Relaxed structures from a DFT study of ZrCp2Cl2 adsorbed on bare Cu(111)

They can include metastable forms and reference structures, such as a clean host or a free molecule. Learned potentials proposed many of the starting structures, and made any amorphous part.

A slab (C10Cl2Cu64H10Zr), relaxed in r2SCAN+rVV10 with the first 32 atoms held:
87
Lattice="10.07 0 0 -5.035 8.7209 0 0 0 27" pbc="T T F"
Cu 0 1.454 5
Cu 2.518 1.454 5
Cu 5.035 1.454 5
Cu 7.553 1.454 5
Cu -1.259 3.634 5
Cu 1.259 3.634 5
Cu 3.776 3.634 5
Cu 6.294 3.634 5
Cu -2.518 5.814 5
Cu 0 5.814 5
Cu 2.518 5.814 5
Cu 5.035 5.814 5
Cu -3.776 7.994 5
Cu -1.259 7.994 5
Cu 1.259 7.994 5
Cu 3.776 7.994 5
Cu 1.259 0.727 7.056
Cu 3.776 0.727 7.056
Cu 6.294 0.727 7.056
Cu 8.811 0.727 7.056
Cu 0 2.907 7.056
Cu 2.518 2.907 7.056
Cu 5.035 2.907 7.056
Cu 7.553 2.907 7.056
Cu -1.259 5.087 7.056
Cu 1.259 5.087 7.056
Cu 3.776 5.087 7.056
Cu 6.294 5.087 7.056
Cu -2.518 7.267 7.056
Cu 0 7.267 7.056
Cu 2.518 7.267 7.056
Cu 5.035 7.267 7.056
Cu 2.5 0.007 9.112
Cu 4.993 0.021 9.113
Cu 7.513 0.015 9.089
Cu 10.036 0.019 9.073
Cu 1.222 2.2 9.101
Cu 3.745 2.19 9.105
Cu 6.252 2.192 9.096
Cu 8.778 2.211 9.094
Cu -0.041 4.389 9.117
Cu 2.476 4.372 9.092
Cu 5.004 4.379 9.085
Cu 7.53 4.38 9.107
Cu 1.213 6.546 9.102
Cu -1.284 6.571 9.136
Cu 3.742 6.563 9.078
Cu 6.261 6.554 9.085
Cu -0.056 1.454 11.106
Cu 2.453 1.481 11.117
Cu 5.012 1.498 11.144
Cu 7.506 1.468 11.11
Cu -1.329 3.631 11.149
Cu 1.239 3.65 11.129
Cu 3.741 3.671 11.116
Cu 6.241 3.659 11.114
Cu 2.496 5.841 11.088
Cu 4.981 5.837 11.111
Cu -2.584 5.853 11.119
Cu -3.851 8.011 11.095
Cu 1.237 7.999 11.11
Cu 3.737 8.015 11.114
Cu -0.052 5.869 11.211
Cu -1.301 7.989 11.239
Cl 3.841 0.516 13.326
Cl -0.085 4.411 13.259
H 6.66 5.3 13.334
H 2.019 8.509 13.409
H 2.395 5.883 13.734
H -3.658 7.895 13.918
C -3.01 5.797 14.211
Zr -0.645 6.819 14.191
C 1.68 7.917 14.252
C 1.89 6.539 14.431
C -3.16 7.158 14.532
H -2.003 4.134 15.298
C -2.277 5.176 15.254
C 0.955 8.402 15.371
H 5.673 0.7 15.523
C 1.278 6.153 15.648
C -2.499 7.397 15.76
H 1.255 5.154 16.056
C -1.98 6.157 16.218
C 0.731 7.319 16.242
H -2.423 8.35 16.263
H -1.46 5.982 17.145
H 0.236 7.379 17.197

A slab (C10Cl2Cu64H10Zr), relaxed in r2SCAN+rVV10 with the first 32 atoms held:
87
Lattice="10.07 0 0 -5.035 8.7209 0 0 0 27" pbc="T T F"
Cu 0 1.454 5
Cu 2.518 1.454 5
Cu 5.035 1.454 5
Cu 7.553 1.454 5
Cu -1.259 3.634 5
Cu 1.259 3.634 5
Cu 3.776 3.634 5
Cu 6.294 3.634 5
Cu -2.518 5.814 5
Cu 0 5.814 5
Cu 2.518 5.814 5
Cu 5.035 5.814 5
Cu -3.776 7.994 5
Cu -1.259 7.994 5
Cu 1.259 7.994 5
Cu 3.776 7.994 5
Cu 1.259 0.727 7.056
Cu 3.776 0.727 7.056
Cu 6.294 0.727 7.056
Cu 8.811 0.727 7.056
Cu 0 2.907 7.056
Cu 2.518 2.907 7.056
Cu 5.035 2.907 7.056
Cu 7.553 2.907 7.056
Cu -1.259 5.087 7.056
Cu 1.259 5.087 7.056
Cu 3.776 5.087 7.056
Cu 6.294 5.087 7.056
Cu -2.518 7.267 7.056
Cu 0 7.267 7.056
Cu 2.518 7.267 7.056
Cu 5.035 7.267 7.056
Cu 2.481 0.023 9.073
Cu 5.005 0.025 9.083
Cu 7.523 0.012 9.106
Cu 10.025 0.015 9.095
Cu 1.225 2.209 9.088
Cu 3.738 2.201 9.079
Cu 6.261 2.2 9.084
Cu 8.78 2.212 9.097
Cu -0.04 4.387 9.113
Cu 2.489 4.4 9.104
Cu 5.003 4.391 9.091
Cu 7.527 4.384 9.106
Cu 1.219 6.549 9.135
Cu -1.275 6.553 9.111
Cu 3.73 6.564 9.119
Cu 6.259 6.565 9.099
Cu -0.037 1.489 11.111
Cu 2.478 1.481 11.115
Cu 4.986 1.493 11.111
Cu 7.501 1.49 11.111
Cu -1.31 3.633 11.143
Cu 3.742 3.645 11.092
Cu 6.24 3.649 11.117
Cu 1.244 3.654 11.111
Cu 5.009 5.827 11.123
Cu -2.577 5.859 11.119
Cu -3.807 8.044 11.107
Cu 1.187 8.036 11.114
Cu -1.313 8.054 11.09
Cu 2.445 5.836 11.217
Cu -0.018 5.856 11.236
Cu 3.742 8.058 11.153
Cl -1.09 5.127 13.312
Cl 3.604 6.685 13.281
H 6.331 0.338 13.363
H 1.204 2.767 13.416
H -1.136 8.021 13.742
H 3.64 3.812 13.753
Zr 1.253 5.918 14.199
C 0.981 8.473 14.22
C 1.529 3.364 14.261
C 2.814 3.902 14.447
C -0.303 7.941 14.429
C 1.789 8.124 15.332
C 0.732 3.731 15.376
H -0.303 3.468 15.525
H 2.826 8.388 15.465
C 2.82 4.625 15.665
C -0.297 7.241 15.659
H 3.659 5.164 16.076
H -1.133 6.711 16.089
C 0.992 7.388 16.23
C 1.537 4.484 16.252
H 1.226 4.869 17.209
H 1.312 7.021 17.191

A slab (C10Cl2Cu64H10Zr), relaxed in r2SCAN+rVV10 with the first 32 atoms held:
87
Lattice="10.07 0 0 -5.035 8.7209 0 0 0 27" pbc="T T F"
Cu 0 1.454 5
Cu 2.518 1.454 5
Cu 5.035 1.454 5
Cu 7.553 1.454 5
Cu -1.259 3.634 5
Cu 1.259 3.634 5
Cu 3.776 3.634 5
Cu 6.294 3.634 5
Cu -2.518 5.814 5
Cu 0 5.814 5
Cu 2.518 5.814 5
Cu 5.035 5.814 5
Cu -3.776 7.994 5
Cu -1.259 7.994 5
Cu 1.259 7.994 5
Cu 3.776 7.994 5
Cu 1.259 0.727 7.056
Cu 3.776 0.727 7.056
Cu 6.294 0.727 7.056
Cu 8.811 0.727 7.056
Cu 0 2.907 7.056
Cu 2.518 2.907 7.056
Cu 5.035 2.907 7.056
Cu 7.553 2.907 7.056
Cu -1.259 5.087 7.056
Cu 1.259 5.087 7.056
Cu 3.776 5.087 7.056
Cu 6.294 5.087 7.056
Cu -2.518 7.267 7.056
Cu 0 7.267 7.056
Cu 2.518 7.267 7.056
Cu 5.035 7.267 7.056
Cu 2.481 0.02 9.094
Cu 4.995 0.03 9.109
Cu 7.518 0.031 9.108
Cu 10.032 0.019 9.093
Cu 1.222 2.207 9.085
Cu 3.745 2.201 9.105
Cu 6.256 2.193 9.131
Cu 8.768 2.201 9.104
Cu -0.037 4.383 9.092
Cu 2.479 4.384 9.092
Cu 4.995 4.383 9.089
Cu 7.517 4.383 9.09
Cu -1.294 6.56 9.092
Cu 1.222 6.56 9.091
Cu 3.737 6.559 9.092
Cu 6.255 6.559 9.096
Cu -0.025 1.475 11.104
Cu 2.446 1.476 11.104
Cu -1.3 3.684 11.113
Cu 1.211 3.667 11.12
Cu 3.721 3.685 11.114
Cu 6.243 3.689 11.1
Cu -2.567 5.844 11.136
Cu -0.046 5.842 11.134
Cu 2.468 5.842 11.138
Cu 4.986 5.844 11.139
Cu -3.825 8.012 11.131
Cu -1.318 8.001 11.115
Cu 1.213 8.001 11.11
Cu 3.737 8 11.117
Cu 4.971 1.476 11.174
Cu 7.52 1.473 11.174
Cl 4.367 1.658 13.603
Cl 8.147 1.78 13.589
H 0.438 7.476 13.985
H 6.719 4.618 14.188
H 3.018 7.749 14.595
C 0.83 7.838 14.927
H 4.276 4.112 15.142
C 6.493 4.148 15.137
Zr 6.264 1.619 15.163
C 2.192 7.983 15.249
C 5.205 3.88 15.641
H -1.557 3.691 15.955
C 0.064 8.295 16.032
C 7.441 3.652 16.069
H -1.014 8.323 16.081
C 2.283 8.555 16.542
C 5.344 3.186 16.865
C 5.996 0.002 17.035
H 8.23 0.078 17.067
C 6.735 3.061 17.138
H 4.537 2.833 17.491
H 5.725 0.396 18.003
H 7.172 2.595 18.007

A slab (C10Cl2Cu64H10Zr), relaxed in r2SCAN+rVV10 with the first 32 atoms held:
87
Lattice="10.07 0 0 -5.035 8.7209 0 0 0 27" pbc="T T F"
Cu 0 1.454 5
Cu 2.518 1.454 5
Cu 5.035 1.454 5
Cu 7.553 1.454 5
Cu -1.259 3.634 5
Cu 1.259 3.634 5
Cu 3.776 3.634 5
Cu 6.294 3.634 5
Cu -2.518 5.814 5
Cu 0 5.814 5
Cu 2.518 5.814 5
Cu 5.035 5.814 5
Cu -3.776 7.994 5
Cu -1.259 7.994 5
Cu 1.259 7.994 5
Cu 3.776 7.994 5
Cu 1.259 0.727 7.056
Cu 3.776 0.727 7.056
Cu 6.294 0.727 7.056
Cu 8.811 0.727 7.056
Cu 0 2.907 7.056
Cu 2.518 2.907 7.056
Cu 5.035 2.907 7.056
Cu 7.553 2.907 7.056
Cu -1.259 5.087 7.056
Cu 1.259 5.087 7.056
Cu 3.776 5.087 7.056
Cu 6.294 5.087 7.056
Cu -2.518 7.267 7.056
Cu 0 7.267 7.056
Cu 2.518 7.267 7.056
Cu 5.035 7.267 7.056
Cu 2.481 0.012 9.131
Cu 4.992 0.02 9.103
Cu 7.516 0.027 9.086
Cu 10.04 0.02 9.105
Cu 1.221 2.202 9.088
Cu 3.742 2.204 9.088
Cu 6.259 2.204 9.091
Cu 8.774 2.204 9.091
Cu -0.038 4.38 9.093
Cu 2.481 4.38 9.096
Cu 5.001 4.381 9.094
Cu 7.516 4.38 9.092
Cu -1.293 6.571 9.109
Cu 1.221 6.561 9.095
Cu 3.742 6.561 9.095
Cu 6.255 6.571 9.11
Cu -0.053 1.504 11.111
Cu 2.472 1.505 11.102
Cu 4.995 1.503 11.109
Cu 7.505 1.488 11.123
Cu -1.307 3.661 11.137
Cu 1.212 3.662 11.133
Cu 3.729 3.662 11.136
Cu 6.248 3.661 11.138
Cu -2.564 5.821 11.109
Cu -0.037 5.82 11.118
Cu 2.472 5.833 11.13
Cu 4.978 5.822 11.119
Cu 1.234 8.022 11.107
Cu 3.708 8.019 11.106
Cu -3.838 8.022 11.179
Cu -1.289 8.021 11.178
Cl -0.702 7.91 13.627
Cl -4.427 8.07 13.627
H 1.28 2.264 13.95
H 3.938 2.155 13.989
H -2.515 5.193 14.517
C 1.886 2.016 14.812
C 3.29 1.958 14.832
Zr -2.552 8.287 15.199
C -2.566 5.766 15.433
H 5.32 6.055 15.713
H -0.421 6.059 15.945
C 3.697 1.541 16.126
C 1.408 1.639 16.094
C 6.326 6.227 16.063
C -1.459 6.232 16.184
H 0.371 1.579 16.389
H 4.717 1.394 16.45
C 2.532 1.372 16.913
C -3.371 7.01 17.177
C -1.95 7.007 17.255
H -4.045 7.509 17.857
H 2.504 1.081 17.952
H -1.352 7.504 18.004

The free adsorbate (C10Cl2H10Zr), relaxed in r2SCAN+rVV10:
23
C10Cl2H10Zr
Zr -0.013 0.044 -0.693
C 1.665 1.685 0.256
C 1.361 0.771 1.283
C 1.85 -0.505 0.892
C 2.482 -0.358 -0.364
C 2.351 0.984 -0.767
H 1.392 2.728 0.23
H 0.844 0.997 2.202
H 1.776 -1.419 1.461
H 2.929 -1.151 -0.941
H 2.676 1.401 -1.707
C -1.845 0.419 0.978
C -2.508 0.358 -0.269
C -2.359 -0.943 -0.783
C -1.627 -1.707 0.162
C -1.319 -0.871 1.253
H -1.775 1.287 1.617
H -2.988 1.183 -0.769
H -2.701 -1.291 -1.745
H -1.332 -2.738 0.044
H -0.774 -1.158 2.138
Cl -0.505 1.935 -2.119
Cl 0.421 -1.652 -2.361

A slab (C10Cl2Cu64H10Zr), relaxed in rev-vdW-DF2 with the first 32 atoms held:
87
Lattice="10.204 0 0 -5.102 8.8369 0 0 0 27.3591" pbc="T T F"
Cu 0 1.473 5.066
Cu 2.551 1.473 5.066
Cu 5.102 1.473 5.066
Cu 7.653 1.473 5.066
Cu -1.276 3.682 5.066
Cu 1.276 3.682 5.066
Cu 3.826 3.682 5.066
Cu 6.378 3.682 5.066
Cu -2.551 5.891 5.066
Cu 0 5.891 5.066
Cu 2.551 5.891 5.066
Cu 5.102 5.891 5.066
Cu -3.826 8.1 5.066
Cu -1.276 8.1 5.066
Cu 1.276 8.1 5.066
Cu 3.826 8.1 5.066
Cu 1.276 0.737 7.15
Cu 3.826 0.737 7.15
Cu 6.378 0.737 7.15
Cu 8.928 0.737 7.15
Cu 0 2.946 7.15
Cu 2.551 2.946 7.15
Cu 5.102 2.946 7.15
Cu 7.653 2.946 7.15
Cu -1.276 5.155 7.15
Cu 1.276 5.155 7.15
Cu 3.826 5.155 7.15
Cu 6.378 5.155 7.15
Cu -2.551 7.364 7.15
Cu 0 7.364 7.15
Cu 2.552 7.364 7.15
Cu 5.102 7.364 7.15
Cu 2.537 0.008 9.228
Cu 5.063 0.022 9.23
Cu 7.616 0.017 9.207
Cu 10.172 0.021 9.193
Cu 1.239 2.229 9.211
Cu 3.799 2.221 9.224
Cu 6.337 2.222 9.219
Cu 8.898 2.237 9.208
Cu -0.039 4.45 9.237
Cu 2.514 4.432 9.208
Cu 5.073 4.439 9.206
Cu 7.628 4.439 9.218
Cu 1.23 6.632 9.224
Cu 6.344 6.644 9.201
Cu 3.796 6.65 9.198
Cu -1.294 6.657 9.258
Cu 2.535 5.916 11.238
Cu -3.892 8.121 11.243
Cu -0.05 1.482 11.261
Cu 2.486 1.504 11.252
Cu 5.083 1.519 11.292
Cu 7.615 1.49 11.26
Cu -1.343 3.681 11.274
Cu 1.257 3.696 11.263
Cu 3.794 3.72 11.267
Cu 6.332 3.713 11.269
Cu -2.614 5.93 11.254
Cu 5.056 5.916 11.267
Cu 1.26 8.103 11.254
Cu 3.795 8.123 11.26
Cu -0.045 5.942 11.381
Cu -1.315 8.099 11.379
Cl 4.029 0.561 13.516
Cl -0.094 4.631 13.511
H 6.924 5.409 13.623
H 2.157 8.563 13.586
H 2.43 5.931 14.042
H -3.595 8.046 14.01
C -2.926 5.976 14.486
Zr -0.575 7.016 14.452
C 1.791 8.024 14.462
C 1.947 6.643 14.71
C -3.103 7.359 14.697
C -2.209 5.446 15.596
C 1.084 8.594 15.557
H 5.913 0.804 15.661
H -1.917 4.408 15.728
C 1.315 6.341 15.947
C -2.479 7.704 15.926
H 1.253 5.358 16.408
H -2.433 8.7 16.361
C -1.955 6.508 16.494
C 0.811 7.562 16.482
H 0.321 7.691 17.442
H -1.465 6.413 17.458

A slab (C10Cl2Cu64H10Zr), relaxed in vdW-DF2 with the first 32 atoms held:
87
Lattice="10.6168 0 0 -5.3084 9.1944 0 0 0 28.4661" pbc="T T F"
Cu 0 1.533 5.271
Cu 2.655 1.533 5.271
Cu 5.308 1.533 5.271
Cu 7.963 1.533 5.271
Cu -1.327 3.831 5.271
Cu 1.327 3.831 5.271
Cu 3.981 3.831 5.271
Cu 6.636 3.831 5.271
Cu -2.655 6.13 5.271
Cu 0 6.13 5.271
Cu 2.655 6.13 5.271
Cu 5.308 6.13 5.271
Cu -3.981 8.428 5.271
Cu -1.327 8.428 5.271
Cu 1.327 8.428 5.271
Cu 3.981 8.428 5.271
Cu 1.327 0.766 7.439
Cu 3.981 0.766 7.439
Cu 6.636 0.766 7.439
Cu 9.289 0.766 7.439
Cu 0 3.065 7.439
Cu 2.655 3.065 7.439
Cu 5.308 3.065 7.439
Cu 7.963 3.065 7.439
Cu -1.327 5.363 7.439
Cu 1.327 5.363 7.439
Cu 3.981 5.363 7.439
Cu 6.636 5.363 7.439
Cu -2.655 7.662 7.439
Cu 0 7.662 7.439
Cu 2.655 7.662 7.439
Cu 5.308 7.662 7.439
Cu 2.632 0.01 9.592
Cu 5.281 0.013 9.592
Cu 7.943 0.015 9.583
Cu 10.592 0.013 9.585
Cu 1.3 2.308 9.578
Cu 3.96 2.312 9.585
Cu 6.615 2.313 9.587
Cu 9.266 2.309 9.586
Cu -0.024 4.611 9.59
Cu 2.633 4.61 9.585
Cu 5.287 4.611 9.59
Cu 7.938 4.607 9.583
Cu -1.348 6.911 9.601
Cu 1.303 6.906 9.59
Cu 3.962 6.911 9.585
Cu 6.611 6.908 9.584
Cu -0.026 1.543 11.744
Cu 2.627 1.557 11.724
Cu 5.292 1.555 11.736
Cu -1.358 3.834 11.734
Cu 1.311 3.829 11.72
Cu 3.963 3.845 11.747
Cu -2.688 6.133 11.727
Cu -0.017 6.135 11.743
Cu 2.648 6.143 11.729
Cu -4.019 8.437 11.73
Cu 1.315 8.448 11.724
Cu 7.939 1.544 11.753
Cu 6.613 3.844 11.755
Cu 5.287 6.141 11.753
Cu -1.351 8.446 11.753
Cu 3.957 8.442 11.751
Cl 0.474 5.691 14.718
Cl -1.785 8.732 14.72
H 6.765 0.324 15.025
H -2.673 4.951 15.493
H 2.688 7.328 15.957
C 1.327 9.088 16.007
Zr -0.551 7.287 16.303
C -2.435 5.469 16.41
H -3.806 7.223 16.358
C 1.98 7.931 16.502
H 5.119 1.24 16.946
C -3.034 6.67 16.868
C 5.759 0.376 17.025
H -0.803 4.216 17.282
C -1.438 5.084 17.356
C 1.489 7.668 17.812
C -2.39 7.055 18.078
C 0.552 8.699 18.141
C -1.412 6.057 18.388
H 1.799 6.859 18.455
H -2.627 7.923 18.674
H 0.026 8.803 19.078
H -0.779 6.042 19.261

The free adsorbate (C10Cl2H10Zr), relaxed in rev-vdW-DF2:
23
C10Cl2H10Zr
Zr -0.232 0.355 -0.55
C 2.043 -0.649 -1.028
C 1.529 -1.316 0.107
C 0.387 -2.064 -0.303
C 0.225 -1.876 -1.699
C 1.23 -0.989 -2.144
H 2.89 0.032 -1.043
H 1.933 -1.268 1.114
H -0.234 -2.69 0.332
H -0.571 -2.294 -2.308
H 1.343 -0.602 -3.153
C 0.244 1.108 1.797
C -0.442 2.198 1.202
C -1.759 1.781 0.907
C -1.905 0.436 1.35
C -0.673 0.023 1.906
H 1.279 1.112 2.133
H -0.01 3.163 0.96
H -2.517 2.366 0.395
H -2.798 -0.173 1.244
H -0.462 -0.951 2.339
Cl 0.756 2.24 -1.709
Cl -2.257 0.059 -1.847

The free adsorbate (C10Cl2H10Zr), relaxed in vdW-DF2:
23
C10Cl2H10Zr
Zr -0.241 0.374 -0.578
C 2.08 -0.698 -1.052
C 1.547 -1.365 0.081
C 0.399 -2.105 -0.343
C 0.253 -1.915 -1.746
C 1.274 -1.033 -2.181
H 2.932 -0.038 -1.059
H 1.944 -1.327 1.083
H -0.221 -2.731 0.28
H -0.528 -2.329 -2.36
H 1.407 -0.66 -3.183
C 0.226 1.158 1.829
C -0.481 2.244 1.24
C -1.8 1.812 0.959
C -1.927 0.461 1.401
C -0.681 0.06 1.947
H 1.253 1.176 2.162
H -0.068 3.21 1.003
H -2.568 2.39 0.47
H -2.811 -0.15 1.316
H -0.46 -0.902 2.381
Cl 0.769 2.286 -1.751
Cl -2.298 0.083 -1.897
